Relaxed structures from a DFT study of gaseous Bi(NMe2)2; name: bis(dimethylamido)bismuth

They can include metastable forms and fragments. An ion may have rearranged or come apart. Learned potentials proposed many of the starting structures.

The neutral form of Bi(NMe2)2 (1 Bi, 4 C, 12 H and 2 N atoms, doublet), relaxed in ωB97X-D3(BJ):
19
pbc="F F F"
Bi -0.714 -1.152 1.03
C -0.406 -0.231 -1.9
N 0.058 -1.208 -0.935
C 0.27 -2.522 -1.504
H 0.366 -0.056 -2.675
H -0.608 0.728 -1.4
H -1.332 -0.551 -2.422
H -0.636 -2.942 -1.991
H 0.599 -3.232 -0.727
H 1.066 -2.489 -2.272
C -0.849 1.6 2.323
N -0.247 0.9 1.208
C 1.102 1.341 0.912
H -0.261 1.52 3.262
H -0.951 2.679 2.096
H -1.862 1.214 2.522
H 1.778 1.267 1.79
H 1.528 0.735 0.099
H 1.1 2.398 0.584

The cation of Bi(NMe2)2 (1 Bi, 4 C, 12 H and 2 N atoms, charge +1, singlet), relaxed in ωB97X-D3(BJ):
19
pbc="F F F"
Bi -0.75 -1.033 1.024
C 0.342 -2.804 -1.117
N 0.053 -1.405 -0.804
C 0.364 -0.471 -1.877
H -0.192 -3.112 -2.031
H 0.027 -3.467 -0.294
H 1.423 -2.956 -1.274
H 1.453 -0.361 -2.016
H -0.076 0.514 -1.682
H -0.064 -0.851 -2.82
C 0.594 1.788 0.571
N -0.384 0.951 1.254
C -1.181 1.65 2.261
H 0.106 2.505 -0.111
H 1.162 2.362 1.321
H 1.307 1.178 0.004
H -1.807 2.429 1.795
H -1.851 0.953 2.789
H -0.525 2.128 3.007

The anion of Bi(NMe2)2 (1 Bi, 4 C, 12 H and 2 N atoms, charge -1, singlet), relaxed in ωB97X-D3(BJ):
19
pbc="F F F"
Bi 1.819 0.663 0.938
C -0.578 -1.173 1.824
N -0.143 0.201 1.807
C -1.246 1.084 1.515
H 0.276 -1.84 2.02
H -1.044 -1.504 0.865
H -1.34 -1.35 2.619
H -2.042 1.014 2.294
H -1.744 0.865 0.54
H -0.899 2.128 1.48
C 0.481 1.139 -1.872
N 1.367 0.246 -1.168
C 1.143 -1.121 -1.568
H 0.659 1.104 -2.974
H -0.6 0.902 -1.724
H 0.64 2.175 -1.537
H 1.351 -1.268 -2.654
H 1.805 -1.796 -1.003
H 0.094 -1.468 -1.402
